Relaxed structures from a DFT study of O on Ge's site at the extrinsic stacking fault on (111) in Ge (Fd-3m)

They can include metastable forms, forms that only their symmetry keeps from distorting, and reference structures, such as a clean host or a free molecule. Many lattices were held, and may come from another functional. Learned potentials proposed many of the starting structures, and made any amorphous part.

A periodic cell with the fault and a point defect at one site (167 Ge and 1 O atoms), relaxed in r2SCAN:
168
Lattice="12.0491 -6.9566 0 0 13.9131 0 0 0 22.9983" pbc="T T T"
Ge 10.08 -3.5 0.042
Ge 0.016 0.004 0.001
Ge 2.013 3.463 0.001
Ge 4.06 -0.025 2.369
Ge 8.063 -0.015 2.438
Ge 6.054 3.463 2.435
Ge 10.067 3.477 2.445
Ge 0.024 6.948 2.45
Ge 4.03 6.935 2.445
Ge 8.052 6.939 2.45
Ge 2.036 10.416 2.435
Ge 6.053 10.416 2.437
Ge 10.111 -3.519 2.532
Ge 0.029 0.01 2.468
Ge 2.014 3.447 2.468
Ge 2.058 -1.162 3.2
Ge 6.056 -1.177 3.246
Ge 4.044 2.278 3.201
Ge 10.073 -1.175 3.275
Ge 8.063 2.306 3.258
Ge 2.025 5.775 3.271
Ge 6.039 5.775 3.265
Ge 10.069 5.795 3.27
Ge 0.027 9.274 3.266
Ge 4.043 9.257 3.257
Ge 8.062 9.256 3.275
Ge 0.086 2.27 3.458
Ge 2.251 -1.005 5.638
Ge 4.005 2.03 5.639
Ge 6.097 -1.201 5.706
Ge 10.073 -1.151 5.728
Ge 8.059 2.315 5.713
Ge 5.978 5.691 5.723
Ge 2.005 5.771 5.729
Ge 10.061 5.813 5.728
Ge 8.041 9.242 5.729
Ge 4.035 9.255 5.713
Ge 0.07 9.368 5.724
O 2.683 0.769 6.006
Ge 0.135 2.24 6
Ge 4.099 -2.339 6.546
Ge 6.085 1.099 6.546
Ge 10.092 1.199 6.543
Ge 3.935 4.456 6.528
Ge 8.048 4.629 6.544
Ge 2.025 8.107 6.544
Ge 6.015 8.051 6.544
Ge 0.116 11.756 6.528
Ge 10.054 -5.801 6.59
Ge 8.08 -2.347 6.551
Ge 0.01 4.627 6.588
Ge 1.817 1.273 8.75
Ge 3.978 -2.275 9.016
Ge 8.01 -2.305 9.03
Ge 5.967 1.171 9.017
Ge 10.001 1.194 9.02
Ge 3.982 4.635 9.003
Ge 8.007 4.656 9.022
Ge 12.035 4.669 9.004
Ge 1.978 8.129 9.022
Ge 5.975 8.134 9.02
Ge 12.006 -2.279 9.057
Ge 9.984 8.133 9.059
Ge 1.958 -1.04 9.743
Ge 3.889 2.304 9.742
Ge 5.996 -1.144 9.842
Ge 7.98 2.339 9.838
Ge 12.017 2.345 9.827
Ge 1.985 5.81 9.846
Ge 5.986 5.81 9.827
Ge 10.017 5.808 9.847
Ge 3.971 9.31 9.838
Ge 11.986 -4.602 9.88
Ge 10.002 -1.12 9.852
Ge 7.977 9.288 9.853
Ge 1.985 -1.104 12.232
Ge 3.958 2.312 12.232
Ge 12.008 -4.613 12.327
Ge 6.004 -1.146 12.296
Ge 10.014 -1.135 12.303
Ge 8.002 2.333 12.291
Ge 12.026 2.339 12.284
Ge 1.991 5.812 12.296
Ge 5.995 5.809 12.283
Ge 10.02 5.806 12.297
Ge 3.989 9.297 12.291
Ge 7.997 9.288 12.304
Ge 12.028 -6.941 13.113
Ge 9.999 -3.455 13.13
Ge 3.991 0.015 13.102
Ge 8.006 0.017 13.123
Ge 12.031 0.017 13.115
Ge 1.984 3.489 13.111
Ge 5.975 3.482 13.079
Ge 10.015 3.489 13.115
Ge 3.993 6.974 13.115
Ge 8.008 6.962 13.116
Ge 5.995 10.45 13.123
Ge 1.98 10.476 13.08
Ge 12.037 -6.949 15.596
Ge 10.019 -3.467 15.607
Ge 4.002 0.008 15.591
Ge 8.02 0.009 15.601
Ge 12.038 0.011 15.597
Ge 1.995 3.484 15.594
Ge 5.999 3.48 15.571
Ge 10.027 3.484 15.594
Ge 4.004 6.965 15.594
Ge 8.017 6.96 15.598
Ge 6.01 10.441 15.601
Ge 1.993 10.455 15.572
Ge 12.034 -4.628 16.417
Ge 1.998 -1.15 16.418
Ge 6.015 -1.154 16.421
Ge 10.031 -1.147 16.428
Ge 4.004 2.324 16.418
Ge 8.016 2.331 16.408
Ge 12.042 2.332 16.415
Ge 1.997 5.804 16.419
Ge 6.01 5.797 16.414
Ge 10.03 5.804 16.42
Ge 3.998 9.284 16.408
Ge 8.017 9.279 16.429
Ge 12.045 -4.636 18.878
Ge 2.009 -1.159 18.878
Ge 6.032 -1.164 18.884
Ge 10.043 -1.156 18.886
Ge 4.016 2.317 18.878
Ge 8.033 2.325 18.867
Ge 2.006 5.794 18.881
Ge 6.019 5.791 18.876
Ge 10.041 5.8 18.881
Ge 0.002 9.282 18.877
Ge 4.011 9.272 18.867
Ge 8.03 9.271 18.887
Ge 10.043 -5.796 19.709
Ge 8.045 -2.326 19.716
Ge 2.006 1.161 19.695
Ge 6.033 1.16 19.685
Ge 10.043 1.166 19.693
Ge 0 4.636 19.709
Ge 4.014 4.633 19.706
Ge 8.034 4.639 19.696
Ge 2.008 8.114 19.696
Ge 6.02 8.111 19.693
Ge 0.003 11.599 19.706
Ge 4.021 11.587 19.685
Ge 6.05 1.153 22.139
Ge 4.034 11.575 22.139
Ge 10.054 -5.803 22.173
Ge 8.064 -2.337 22.186
Ge 2.018 1.153 22.155
Ge 10.056 1.158 22.155
Ge 0.011 4.629 22.173
Ge 4.021 4.624 22.169
Ge 8.045 4.632 22.157
Ge 2.018 8.108 22.157
Ge 6.033 8.103 22.156
Ge 0.014 11.597 22.17
Ge 4.044 -0.016 22.926
Ge 8.055 -0.008 22.977
Ge 6.04 3.467 22.973
Ge 10.056 3.476 22.982
Ge 4.026 6.946 22.982
Ge 8.042 6.948 22.985
Ge 0.013 6.953 22.985
Ge 2.026 10.428 22.973
Ge 6.044 10.421 22.976

A periodic cell with the fault and a point defect at one site (167 Ge and 1 O atoms), relaxed in r2SCAN:
168
Lattice="12.0491 -6.9566 0 0 13.9131 0 0 0 22.9983" pbc="T T T"
Ge 4.025 0.053 0.062
Ge 2.059 3.459 0.064
Ge 6.04 -3.479 2.44
Ge 0.024 0.014 2.444
Ge 8.045 0.009 2.438
Ge 10.081 3.493 2.432
Ge 0.008 6.968 2.441
Ge 4.03 6.961 2.438
Ge 8.066 6.982 2.433
Ge 10.069 -3.474 2.453
Ge 6.077 3.507 2.451
Ge 2.027 10.456 2.453
Ge 4.03 0.053 2.565
Ge 2.065 3.461 2.568
Ge 8.078 2.335 3.24
Ge 6.061 5.826 3.24
Ge 8.051 -4.622 3.267
Ge 6.04 -1.162 3.254
Ge 10.051 -1.152 3.255
Ge 2.012 -1.147 3.311
Ge 0.013 2.316 3.311
Ge 2.015 5.809 3.256
Ge 10.065 5.81 3.257
Ge 0.024 9.282 3.267
Ge 4.028 9.279 3.255
Ge 4.153 2.391 3.499
O 4.678 2.685 5.418
Ge 10.028 -1.176 5.71
Ge 5.936 -1.08 5.698
Ge 8.034 2.343 5.687
Ge 2.034 5.679 5.699
Ge 6.043 5.779 5.688
Ge 10.054 5.805 5.715
Ge 0 9.231 5.724
Ge 3.996 9.273 5.71
Ge 7.992 9.295 5.724
Ge 1.964 -1.096 5.766
Ge 0.028 2.25 5.766
Ge 5.887 1.348 6.387
Ge 4.108 4.414 6.391
Ge 12.028 -2.37 6.526
Ge 7.975 -2.265 6.538
Ge 10.015 1.134 6.539
Ge 2.163 1.254 6.499
Ge 8.052 4.649 6.522
Ge 2.027 8.039 6.538
Ge 5.987 8.102 6.539
Ge 10.018 8.127 6.548
Ge -0.001 11.571 6.548
Ge 3.961 11.602 6.525
Ge 5.929 1.204 8.925
Ge 4.006 4.534 8.928
Ge 8.003 -2.32 9.011
Ge 12.024 -2.334 9.005
Ge 1.938 1.12 8.961
Ge 10.004 1.143 9.014
Ge 8.03 4.636 9
Ge 12.032 4.62 9.021
Ge 1.992 8.091 9.012
Ge 5.992 8.092 9.013
Ge 10.016 8.111 9.021
Ge 3.991 11.581 9.005
Ge 12.026 -4.648 9.842
Ge 10.018 -1.174 9.835
Ge 5.99 -1.135 9.784
Ge 7.978 2.31 9.792
Ge 12.023 2.297 9.832
Ge 2.011 5.756 9.785
Ge 5.991 5.755 9.793
Ge 10.029 5.791 9.842
Ge 3.992 9.264 9.835
Ge 8 9.264 9.832
Ge 1.988 12.74 9.841
Ge 3.927 2.268 9.864
Ge 12.032 -4.644 12.294
Ge 10.026 -1.17 12.289
Ge 6.005 -1.143 12.259
Ge 3.996 2.307 12.31
Ge 8.002 2.307 12.263
Ge 12.035 2.304 12.287
Ge 2.012 5.772 12.26
Ge 5.999 5.776 12.263
Ge 10.027 5.789 12.294
Ge 4 9.268 12.289
Ge 8.012 9.271 12.287
Ge 1.994 12.743 12.294
Ge 6.006 -3.469 13.094
Ge 10.023 -3.487 13.117
Ge 4 -0.01 13.122
Ge 8.017 -0.005 13.107
Ge 1.991 3.469 13.122
Ge 6.006 3.468 13.114
Ge 10.018 3.463 13.096
Ge -0.001 6.936 13.095
Ge 4.004 6.946 13.107
Ge 8.008 6.944 13.096
Ge 12.036 6.949 13.119
Ge 1.992 10.425 13.117
Ge 6.016 -3.472 15.584
Ge 10.033 -3.483 15.597
Ge 4.012 -0.006 15.602
Ge 8.028 -0.004 15.597
Ge 2.001 3.477 15.602
Ge 6.017 3.474 15.596
Ge 10.029 3.47 15.584
Ge 0.001 6.946 15.584
Ge 4.01 6.955 15.596
Ge 8.02 6.951 15.584
Ge 12.044 6.954 15.601
Ge 2 10.43 15.597
Ge 12.045 -4.639 16.426
Ge 6.022 -1.16 16.426
Ge 10.044 -1.164 16.424
Ge 4.011 2.316 16.422
Ge 8.026 2.315 16.422
Ge 12.041 2.312 16.41
Ge 2.006 5.795 16.426
Ge 6.018 5.793 16.422
Ge 10.032 5.792 16.41
Ge 4.014 9.28 16.424
Ge 8.023 9.273 16.41
Ge 2.005 12.75 16.426
Ge 8.034 -4.637 18.872
Ge 2.014 -1.155 18.888
Ge 6.03 -1.158 18.888
Ge 10.055 -1.163 18.891
Ge 0.007 2.322 18.888
Ge 4.019 2.32 18.883
Ge 8.033 2.318 18.885
Ge 2.012 5.801 18.889
Ge 6.024 5.798 18.885
Ge 10.041 5.797 18.874
Ge 0.001 9.276 18.873
Ge 4.02 9.289 18.891
Ge 10.045 -5.795 19.693
Ge 4.022 -2.3 19.731
Ge 8.042 -2.319 19.701
Ge 2.016 1.164 19.713
Ge 6.025 1.161 19.709
Ge 10.046 1.16 19.699
Ge 0.02 4.633 19.732
Ge 4.018 4.637 19.709
Ge 8.035 4.639 19.703
Ge 2.012 8.124 19.701
Ge 6.028 8.12 19.698
Ge 0.005 11.597 19.693
Ge 10.056 -5.79 22.154
Ge 4.028 -2.283 22.207
Ge 8.05 -2.316 22.162
Ge 2.022 1.167 22.18
Ge 6.032 1.166 22.173
Ge 10.053 1.162 22.158
Ge 0.038 4.629 22.208
Ge 4.026 4.641 22.174
Ge 8.047 4.645 22.168
Ge 2.019 8.13 22.162
Ge 6.033 8.124 22.158
Ge 0.014 11.603 22.153
Ge 6.039 -3.47 22.982
Ge 10.059 -3.477 22.991
Ge 0.011 0.006 22.984
Ge 8.045 0.004 22.979
Ge 6.034 3.483 22.985
Ge 10.061 3.484 22.974
Ge 0.015 6.964 22.983
Ge 4.027 6.965 22.979
Ge 8.048 6.97 22.974
Ge 2.019 10.449 22.992

A periodic cell with the fault and a point defect at one site (167 Ge and 1 O atoms), relaxed in r2SCAN:
168
Lattice="12.0491 -6.9566 0 0 13.9131 0 0 0 22.9983" pbc="T T T"
Ge 6.024 -3.467 2.438
Ge 10.054 -3.48 2.439
Ge 0.012 0.008 2.433
Ge 8.022 0.008 2.432
Ge 4.018 0.08 2.408
Ge 2.076 3.442 2.405
Ge 5.958 3.442 2.398
Ge 10.032 3.476 2.438
Ge 4.017 6.945 2.432
Ge 0.008 6.952 2.438
Ge 8.026 6.952 2.438
Ge 2.012 10.448 2.439
Ge 8.035 -4.636 3.246
Ge 10.035 -1.153 3.236
Ge 2.044 -1.131 3.228
Ge 5.992 -1.133 3.226
Ge 0.042 2.337 3.227
Ge 7.994 2.338 3.224
Ge 2.013 5.758 3.226
Ge 6.021 5.756 3.224
Ge 10.049 5.803 3.236
Ge 0.002 9.278 3.246
Ge 4.018 9.269 3.236
Ge 4.022 2.325 3.428
Ge 8.034 -4.638 5.705
Ge 2.097 -1.071 5.691
Ge 5.937 -1.072 5.689
Ge 10.018 -1.146 5.692
Ge 0.123 2.351 5.691
Ge 7.908 2.353 5.687
Ge 2.041 5.677 5.689
Ge 5.992 5.674 5.687
Ge 10.065 5.811 5.692
Ge 4.016 9.248 5.692
Ge -0.001 9.276 5.705
O 4.006 2.307 6.416
Ge 10.118 -5.777 6.519
Ge 7.979 -2.264 6.519
Ge 12.028 -2.305 6.528
Ge 9.963 1.179 6.518
Ge 8.055 4.651 6.528
Ge 2.029 8.042 6.519
Ge 6.003 8.039 6.518
Ge 0.055 11.65 6.52
Ge 4.018 11.569 6.528
Ge 2.248 1.296 6.572
Ge 5.777 1.299 6.562
Ge 4.016 4.353 6.56
Ge 10.053 -5.795 8.998
Ge 8.024 -2.31 8.998
Ge 12.044 -2.316 9.006
Ge 2.037 1.175 9.042
Ge 5.993 1.176 9.034
Ge 10.027 1.161 8.997
Ge 4.016 4.601 9.033
Ge 8.039 4.64 9.006
Ge 2.012 8.103 8.998
Ge 6.02 8.103 8.997
Ge 0.008 11.603 8.998
Ge 4.017 11.587 9.007
Ge 2.014 -1.161 9.831
Ge 6.017 -1.159 9.829
Ge 10.034 -1.157 9.825
Ge 0.002 2.324 9.831
Ge 8.027 2.322 9.828
Ge 12.048 2.317 9.806
Ge 2.006 5.789 9.828
Ge 6.025 5.789 9.827
Ge 10.047 5.8 9.825
Ge 4.016 9.267 9.825
Ge 8.032 9.274 9.806
Ge 4.015 2.318 9.921
Ge 8.034 -4.638 12.266
Ge 2.013 -1.158 12.286
Ge 6.023 -1.157 12.285
Ge 10.04 -1.159 12.279
Ge 0.004 2.32 12.286
Ge 8.03 2.319 12.284
Ge 2.011 5.792 12.284
Ge 6.025 5.792 12.284
Ge 10.045 5.798 12.28
Ge 0.001 9.275 12.266
Ge 4.017 9.272 12.279
Ge 4.017 2.318 12.354
Ge 10.038 -3.479 13.099
Ge 0.002 0 13.106
Ge 4.017 -0.01 13.13
Ge 8.032 0 13.105
Ge 2.001 3.482 13.13
Ge 6.032 3.481 13.13
Ge 10.044 3.477 13.098
Ge -0.001 6.957 13.098
Ge 4.017 6.954 13.105
Ge 8.034 6.957 13.098
Ge 2.007 10.431 13.099
Ge 6.026 10.432 13.098
Ge 10.037 -3.478 15.581
Ge 0.003 0.001 15.586
Ge 4.017 -0.008 15.604
Ge 8.031 0 15.585
Ge 12.046 0.001 15.58
Ge 2.003 3.481 15.604
Ge 6.031 3.481 15.604
Ge 10.045 3.479 15.58
Ge 4.017 6.953 15.585
Ge 8.036 6.958 15.58
Ge 2.008 10.43 15.581
Ge 6.025 10.43 15.58
Ge 8.034 -4.638 16.408
Ge 12.043 -4.637 16.413
Ge 6.029 -1.166 16.413
Ge 10.04 -1.158 16.406
Ge 4.018 2.318 16.414
Ge 8.042 2.319 16.412
Ge 2.006 5.803 16.412
Ge 6.03 5.803 16.412
Ge 10.045 5.799 16.405
Ge 0.001 9.275 16.408
Ge 4.018 9.272 16.406
Ge 2.007 12.747 16.413
Ge 8.033 -4.638 18.87
Ge 12.044 -4.636 18.87
Ge 6.027 -1.166 18.87
Ge 10.038 -1.158 18.865
Ge 4.017 2.318 18.87
Ge 8.039 2.32 18.869
Ge 2.004 5.802 18.869
Ge 6.029 5.801 18.869
Ge 10.045 5.799 18.864
Ge 0 9.275 18.87
Ge 4.017 9.272 18.865
Ge 2.007 12.748 18.87
Ge 8.036 -2.321 19.692
Ge 12.046 -2.316 19.687
Ge 2.005 1.157 19.678
Ge 6.03 1.156 19.677
Ge 10.044 1.158 19.691
Ge 4.017 4.643 19.677
Ge 8.039 4.641 19.685
Ge 2.009 8.119 19.692
Ge 6.026 8.118 19.692
Ge 10.04 8.115 19.692
Ge -0.001 11.593 19.692
Ge 4.018 11.59 19.688
Ge 4.018 -2.317 22.147
Ge 2.008 1.16 22.134
Ge 6.025 1.16 22.132
Ge 0.001 4.639 22.147
Ge 4.017 4.639 22.131
Ge 8.034 4.639 22.143
Ge 8.037 -2.319 22.154
Ge 10.042 1.158 22.153
Ge 12.047 4.638 22.154
Ge 2.01 8.12 22.154
Ge 6.024 8.119 22.154
Ge 10.04 8.114 22.154
Ge 2.015 3.476 22.949
Ge 6.022 3.477 22.943
Ge 6.025 -3.474 22.972
Ge 10.046 -3.479 22.973
Ge 0.005 0.003 22.969
Ge 4.018 0.008 22.951
Ge 8.03 0.003 22.969
Ge 10.039 3.478 22.972
Ge 0.003 6.956 22.972
Ge 4.017 6.954 22.968
Ge 8.031 6.955 22.973
Ge 2.01 10.44 22.973

A periodic cell with the fault and a point defect at one site (167 Ge and 1 O atoms), relaxed in r2SCAN:
168
Lattice="12.0491 -6.9566 0 0 13.9131 0 0 0 22.9983" pbc="T T T"
Ge 10.062 -3.495 -0.001
Ge 0.02 6.94 -0.001
Ge 2.076 3.435 0.104
Ge 4.054 -0.072 2.429
Ge 8.05 -0.015 2.43
Ge 6.102 3.474 2.429
Ge 10.105 3.47 2.423
Ge 6.059 10.376 2.422
Ge 10.074 -3.496 2.459
Ge 0.02 0 2.451
Ge 0.027 6.929 2.459
Ge 4.022 6.93 2.452
Ge 8.042 6.925 2.459
Ge 2.036 10.434 2.459
Ge 2.136 3.399 2.62
Ge 6.058 -1.23 3.223
Ge 8.107 2.318 3.224
Ge 2.025 -1.154 3.287
Ge 10.051 -1.17 3.257
Ge 0.033 2.309 3.303
Ge 2.029 5.767 3.302
Ge 6.025 5.773 3.287
Ge 10.065 5.784 3.26
Ge 8.064 9.242 3.267
Ge 0.041 9.258 3.268
Ge 4.036 9.254 3.26
Ge 4.257 2.176 3.384
O 4.668 1.943 5.18
Ge 6.005 -1.208 5.669
Ge 10.005 -1.143 5.711
Ge 2.045 -0.978 5.744
Ge 8.065 2.353 5.671
Ge 5.884 5.669 5.745
Ge 10.023 5.812 5.717
Ge 7.994 9.241 5.724
Ge 0.013 9.318 5.725
Ge 3.994 9.278 5.717
Ge 12.037 -4.621 5.755
Ge 1.982 5.792 5.754
Ge 5.984 1.18 6.247
Ge 3.977 -2.297 6.527
Ge 8.004 -2.331 6.541
Ge 11.992 -2.292 6.538
Ge 10.035 1.179 6.54
Ge 7.993 4.655 6.526
Ge 5.963 8.053 6.544
Ge 0.022 11.675 6.542
Ge 2.122 1.427 6.569
Ge 3.838 4.403 6.572
Ge 1.995 8.123 6.561
Ge 10.022 8.12 6.559
Ge 5.889 1.234 8.839
Ge 7.985 -2.293 9.015
Ge 11.998 -2.295 9.019
Ge 1.947 1.199 9.02
Ge 9.991 1.18 9.014
Ge 8.005 4.649 9.005
Ge 3.949 4.663 9.023
Ge 12.02 4.669 9.017
Ge 1.969 8.136 9.031
Ge 5.98 8.12 9.018
Ge 10 8.134 9.03
Ge 3.989 11.608 9.005
Ge 1.986 -1.136 9.831
Ge 5.976 -1.084 9.772
Ge 9.996 -1.138 9.841
Ge 7.94 2.316 9.772
Ge 12.004 2.343 9.838
Ge 5.99 5.797 9.831
Ge 10.006 5.814 9.845
Ge 3.98 9.292 9.845
Ge 7.986 9.295 9.839
Ge 12 -4.607 9.859
Ge 3.947 2.352 9.874
Ge 1.953 5.817 9.859
Ge 12.018 -4.619 12.309
Ge 1.987 -1.14 12.289
Ge 5.995 -1.122 12.252
Ge 10.008 -1.145 12.296
Ge 3.995 2.327 12.319
Ge 7.982 2.32 12.252
Ge 12.02 2.333 12.293
Ge 1.974 5.808 12.309
Ge 5.994 5.8 12.29
Ge 10.013 5.808 12.297
Ge 3.989 9.289 12.298
Ge 8.002 9.288 12.294
Ge 10.009 -3.463 13.126
Ge 5.997 -3.447 13.095
Ge 3.994 0.009 13.125
Ge 8.001 0.014 13.113
Ge 12.016 0.013 13.125
Ge 1.983 3.488 13.13
Ge 6.001 3.486 13.125
Ge 9.997 3.48 13.094
Ge 3.99 6.966 13.118
Ge 8.001 6.966 13.115
Ge 12.024 6.968 13.118
Ge 1.98 10.45 13.115
Ge 6.01 -3.466 15.584
Ge 10.025 -3.473 15.606
Ge 4.005 0.002 15.604
Ge 8.021 0.002 15.601
Ge 12.032 0.004 15.606
Ge 1.992 3.483 15.61
Ge 6.013 3.479 15.605
Ge 10.019 3.478 15.584
Ge 4.001 6.958 15.601
Ge 8.015 6.96 15.597
Ge 12.036 6.962 15.601
Ge 1.992 10.441 15.597
Ge 12.035 -4.634 16.433
Ge 1.998 -1.154 16.426
Ge 6.015 -1.156 16.426
Ge 10.033 -1.159 16.44
Ge 4.004 2.322 16.426
Ge 8.022 2.319 16.426
Ge 12.033 2.325 16.417
Ge 1.994 5.802 16.433
Ge 6.011 5.797 16.426
Ge 10.028 5.798 16.415
Ge 4.006 9.281 16.415
Ge 8.015 9.28 16.418
Ge 12.048 -4.643 18.895
Ge 2.012 -1.159 18.886
Ge 6.03 -1.167 18.885
Ge 10.055 -1.173 18.905
Ge 4.015 2.314 18.885
Ge 8.037 2.31 18.885
Ge 2.007 5.792 18.895
Ge 6.022 5.785 18.886
Ge 10.042 5.792 18.877
Ge -0.001 9.274 18.879
Ge 4.016 9.269 18.877
Ge 8.028 9.267 18.879
Ge 8.039 -2.329 19.705
Ge 2.011 1.159 19.715
Ge 6.027 1.153 19.698
Ge 10.049 1.151 19.705
Ge 0.021 4.621 19.748
Ge 4.014 4.628 19.715
Ge 8.038 4.63 19.7
Ge 2.009 8.115 19.705
Ge 6.024 8.104 19.697
Ge 10.038 8.108 19.705
Ge 0.006 11.593 19.697
Ge 4.021 11.586 19.7
Ge 8.054 -2.336 22.163
Ge 6.039 1.146 22.155
Ge 10.061 1.142 22.164
Ge 2.022 1.152 22.18
Ge 0.052 4.602 22.228
Ge 4.026 4.62 22.18
Ge 8.053 4.623 22.16
Ge 2.019 8.11 22.17
Ge 6.032 8.092 22.155
Ge 10.046 8.101 22.17
Ge 0.021 11.591 22.155
Ge 4.035 11.576 22.16
Ge 0.012 -0.008 22.989
Ge 4.034 -0.014 22.972
Ge 8.048 -0.014 22.973
Ge 6.043 3.464 22.972
Ge 10.071 3.468 22.969
Ge 4.024 6.943 22.99
Ge 8.038 6.937 22.992
Ge 2.024 10.432 22.992
Ge 6.045 10.407 22.968

A periodic cell with the fault and a point defect at one site (167 Ge and 1 O atoms), relaxed in r2SCAN:
168
Lattice="12.0491 -6.9566 0 0 13.9131 0 0 0 22.9983" pbc="T T T"
Ge 4.018 0.084 0.1
Ge 0.015 0.022 2.448
Ge 8.018 0.022 2.448
Ge 12.02 0.064 2.418
Ge 1.969 3.551 2.425
Ge 6.064 3.551 2.425
Ge 4.017 6.983 2.427
Ge 8.062 7.02 2.42
Ge 6.019 -3.437 2.455
Ge 10.059 -3.449 2.455
Ge 10.024 3.507 2.455
Ge 2.014 10.477 2.456
Ge 4.017 0.155 2.615
Ge 1.969 5.865 3.219
Ge 6.066 5.865 3.22
Ge 8.043 -4.589 3.265
Ge 2.021 -1.122 3.299
Ge 6.014 -1.122 3.298
Ge 10.038 -1.127 3.256
Ge 0.018 2.335 3.283
Ge 8.017 2.335 3.283
Ge 12.041 2.367 3.264
Ge 10.047 5.829 3.257
Ge 4.017 9.293 3.254
Ge 4.017 2.603 3.38
O 4.017 3.077 5.176
Ge 8.08 -4.643 5.722
Ge 10.036 -1.175 5.713
Ge 0.179 2.266 5.74
Ge 7.858 2.266 5.741
Ge 12.006 2.307 5.721
Ge 1.961 5.81 5.666
Ge 6.075 5.812 5.667
Ge 10.05 5.78 5.714
Ge 4.017 9.241 5.708
Ge 6.012 -1.175 5.75
Ge 2.022 12.741 5.751
Ge 4.018 4.597 6.243
Ge 10.126 -5.813 6.538
Ge 9.961 1.143 6.54
Ge 0.003 4.598 6.523
Ge 8.033 4.6 6.523
Ge 1.988 8.101 6.538
Ge 6.042 8.106 6.537
Ge 4.016 11.537 6.535
Ge 8.037 -2.329 6.558
Ge 2.299 1.13 6.566
Ge 5.742 1.126 6.569
Ge 12.047 4.624 6.556
Ge 4.017 4.489 8.835
Ge 8.033 -2.357 9.027
Ge 2.015 1.092 9.017
Ge 6.018 1.094 9.02
Ge 10.026 1.125 9.015
Ge 0.002 4.613 9.001
Ge 8.032 4.614 9.001
Ge 2.011 8.067 9.012
Ge 6.021 8.068 9.011
Ge 10.057 8.082 9.013
Ge 4.016 11.544 9.016
Ge -0.001 11.555 9.027
Ge 10.04 -1.193 9.842
Ge 0.013 2.294 9.828
Ge 8.02 2.295 9.828
Ge 12.047 2.274 9.836
Ge 2.053 5.723 9.768
Ge 5.979 5.723 9.768
Ge 10.042 5.764 9.841
Ge 4.016 9.232 9.837
Ge 8.035 9.23 9.834
Ge 6.017 -1.212 9.856
Ge 4.015 2.247 9.869
Ge 2.013 12.701 9.856
Ge 2.03 5.758 12.247
Ge 6.004 5.758 12.247
Ge 6.021 -1.189 12.306
Ge 10.043 -1.184 12.294
Ge 0.009 2.296 12.286
Ge 4.016 2.301 12.314
Ge 8.024 2.296 12.286
Ge 10.039 5.773 12.293
Ge -0.001 9.248 12.29
Ge 4.016 9.245 12.292
Ge 8.033 9.249 12.29
Ge 2.012 12.723 12.306
Ge 10.043 -3.505 13.111
Ge 4.015 -0.021 13.127
Ge 8.031 -0.022 13.114
Ge 2.008 3.459 13.121
Ge 6.023 3.459 13.121
Ge 10.037 3.452 13.111
Ge 0.017 6.923 13.091
Ge 4.016 6.927 13.109
Ge 8.015 6.924 13.091
Ge 2.009 10.405 13.122
Ge 6.022 10.405 13.122
Ge 0.001 13.891 13.114
Ge 10.042 -3.49 15.594
Ge 4.016 -0.012 15.607
Ge 8.031 -0.009 15.597
Ge 2.009 3.473 15.6
Ge 6.024 3.473 15.6
Ge 10.04 3.466 15.594
Ge 0.008 6.942 15.58
Ge 8.025 6.942 15.58
Ge 4.017 6.95 15.597
Ge 2.009 10.423 15.603
Ge 6.024 10.423 15.602
Ge 0.002 13.904 15.597
Ge 6.026 -1.169 16.429
Ge 10.045 -1.166 16.411
Ge 0.004 2.312 16.423
Ge 4.017 2.311 16.423
Ge 8.031 2.312 16.422
Ge 2.011 5.792 16.422
Ge 6.024 5.792 16.422
Ge 10.039 5.791 16.411
Ge 0 9.263 16.414
Ge 4.017 9.273 16.436
Ge 8.035 9.263 16.414
Ge 2.008 12.744 16.429
Ge 8.036 -4.633 18.876
Ge 2.008 -1.154 18.892
Ge 6.025 -1.153 18.892
Ge 10.041 -1.152 18.873
Ge 0.007 2.326 18.883
Ge 4.016 2.324 18.882
Ge 8.026 2.327 18.883
Ge 12.045 2.324 18.876
Ge 2.009 5.809 18.881
Ge 6.024 5.809 18.881
Ge 10.042 5.805 18.873
Ge 4.017 9.298 18.901
Ge 10.048 -5.787 19.693
Ge 4.017 -2.289 19.744
Ge 8.037 -2.313 19.701
Ge 2.014 1.166 19.712
Ge 6.02 1.167 19.711
Ge 10.035 1.169 19.693
Ge 0.001 4.65 19.696
Ge 4.017 4.647 19.694
Ge 8.034 4.65 19.696
Ge 12.046 4.643 19.702
Ge 2.008 8.13 19.701
Ge 6.026 8.13 19.702
Ge 10.053 -5.774 22.152
Ge 4.017 -2.253 22.224
Ge 8.038 -2.303 22.166
Ge 12.048 -2.29 22.156
Ge 2.014 1.179 22.176
Ge 6.019 1.18 22.176
Ge 10.029 1.182 22.152
Ge 4.017 4.66 22.151
Ge 8.036 4.667 22.157
Ge 12.045 4.654 22.167
Ge 2.009 8.146 22.16
Ge 6.025 8.146 22.16
Ge 10.052 -3.459 22.988
Ge 6.025 -3.449 22.994
Ge 0.004 0.018 22.986
Ge 8.03 0.018 22.986
Ge 12.041 0.035 22.964
Ge 2.009 3.504 22.968
Ge 6.027 3.505 22.968
Ge 10.032 3.497 22.988
Ge 4.017 6.98 22.969
Ge 8.043 6.992 22.965
Ge 2.009 10.464 22.994
